Relaxed surfaces of BaGeLi2S4 (I-42m)

Miller indices refer to the conventional cell with roughly a = 6.6 Å, c = 8.0 Å. A slab's termination, or an adsorbate's site, needn't be the most stable one. Unless it was free, the lattice is the bulk crystal's, which may come from another functional.

A (100) slab (4 Ba, 4 Ge, 8 Li and 16 S atoms), relaxed in r2SCAN:
32
Lattice="6.6664 0 0 0 8.1407 0 0 0 28.3543" pbc="T T F"
S 5.471 2.644 7.842
S 1.196 5.497 7.842
Ge 0 4.07 8.997
Ba 0 0 9.11
Li 3.69 2.501 9.405
Li 2.977 5.64 9.405
S 1.395 2.854 10.332
S 5.271 5.286 10.332
S 4.685 1.249 11.265
S 1.982 6.892 11.265
Li 0.095 2.054 12.438
Li 6.572 6.087 12.438
Ge 3.333 0 12.515
Ba 3.333 4.07 12.598
S 2.101 1.321 13.802
S 4.566 6.82 13.802
S 5.434 2.75 14.553
S 1.233 5.391 14.553
Ba 0 0 15.757
Ge 0 4.07 15.839
Li 3.428 2.016 15.916
Li 3.238 6.124 15.916
S 1.351 2.822 17.089
S 5.315 5.319 17.089
S 4.729 1.216 18.022
S 1.938 6.925 18.022
Li 0.357 1.569 18.95
Li 6.31 6.571 18.95
Ba 3.333 4.07 19.244
Ge 3.333 0 19.357
S 2.138 1.427 20.513
S 4.529 6.714 20.513

A (110) slab (3 Ba, 3 Ge, 6 Li and 12 S atoms), relaxed in r2SCAN:
24
Lattice="6.228 0 0 -0.9076 6.1615 0 0 0 29.9415" pbc="T T F"
S 0.804 1.21 8.483
Li 1.329 5.615 8.699
Ge 0.052 0.149 10.244
S -0.117 4.208 10.2
S 4.044 0.016 10.28
Ba 2.881 2.919 10.279
S 0.842 1.113 12.095
Li -0.267 3.269 12.593
Li 2.176 6.06 12.632
S 3.615 4.039 13.155
Ba -0.005 0.107 14.971
S 3.175 0.904 14.971
Ge 2.76 3.085 14.971
S 0.565 3.422 14.971
S 3.615 4.039 16.786
Li -0.267 3.269 17.348
Li 2.176 6.06 17.31
S 0.842 1.113 17.847
S 4.044 0.016 19.662
Ge 0.052 0.149 19.697
Ba 2.881 2.919 19.662
S -0.117 4.208 19.742
Li 1.329 5.615 21.243
S 0.804 1.21 21.459

A (001) slab (3 Ba, 3 Ge, 6 Li and 12 S atoms), relaxed in r2SCAN:
24
Lattice="6.6664 0 0 0 6.6664 0 0 0 28.011" pbc="T T F"
Li 0 3.333 8.229
S 1.932 2.106 8.636
S 4.734 4.56 8.636
Ge 3.333 3.333 9.84
Ba 0 0 10.06
S 4.578 2.042 11.192
S 2.089 4.625 11.192
Li 3.333 0 11.917
Li 0 3.333 11.917
S 1.274 1.282 12.719
S 5.392 5.384 12.719
Ge 0 0 14.006
Ba 3.333 3.333 14.006
S 5.392 1.282 15.292
S 1.274 5.384 15.292
Li 3.333 0 16.094
Li 0 3.333 16.094
S 2.089 2.042 16.819
S 4.578 4.625 16.819
Ba 0 0 17.951
Ge 3.333 3.333 18.171
S 4.734 2.106 19.375
S 1.932 4.56 19.375
Li 0 3.333 19.782

A (101) slab (6 Ba, 6 Ge, 12 Li and 24 S atoms), relaxed in r2SCAN:
48
Lattice="6.6664 0 0 0 10.5219 0 0 0 31.2731" pbc="T T F"
Ba 6.641 0.227 8.217
S 5.483 3.024 8.538
S 1.908 8.432 8.673
Li 0.194 6.784 9.36
Li 3.702 2.071 9.867
S 1.334 4.986 10.323
Ge 0.011 3.244 10.381
Ge 3.27 8.467 10.421
S 4.579 10.306 10.37
S 4.656 6.757 10.534
S 1.345 1.443 10.617
Li 3.371 4.861 11.612
Li 6.644 9.953 11.814
S 5.273 3.298 12.129
S 2.04 8.6 12.285
Ba 6.618 6.296 13.018
Ba 3.275 1.007 13.14
S 2.019 4.003 13.79
S 5.351 9.256 13.85
Li 6.597 2.628 14.287
Li 3.294 7.857 14.347
S 1.216 0.737 15.492
S 4.571 5.987 15.455
Ge 3.274 4.192 15.606
Ge 6.608 9.442 15.667
S 4.55 2.375 15.781
S 1.238 7.647 15.819
Li 6.627 5.777 16.926
Li 3.264 0.484 16.986
S 2.018 4.378 17.423
S 5.352 9.631 17.483
Ba 6.608 2.105 18.133
Ba 3.285 7.338 18.255
S 5.374 5.034 18.988
S 1.94 10.336 19.144
Li 3.311 3.681 19.459
Li 0.038 8.773 19.661
S 4.678 1.669 20.656
S 1.323 6.877 20.739
S 1.246 3.328 20.903
Ge 6.603 5.167 20.852
Ge 3.345 10.39 20.892
S 4.667 8.648 20.95
Li 0.369 1.041 21.406
Li 3.527 6.85 21.913
S 5.241 5.202 22.6
S 2.15 0.088 22.735
Ba 3.308 2.885 23.056
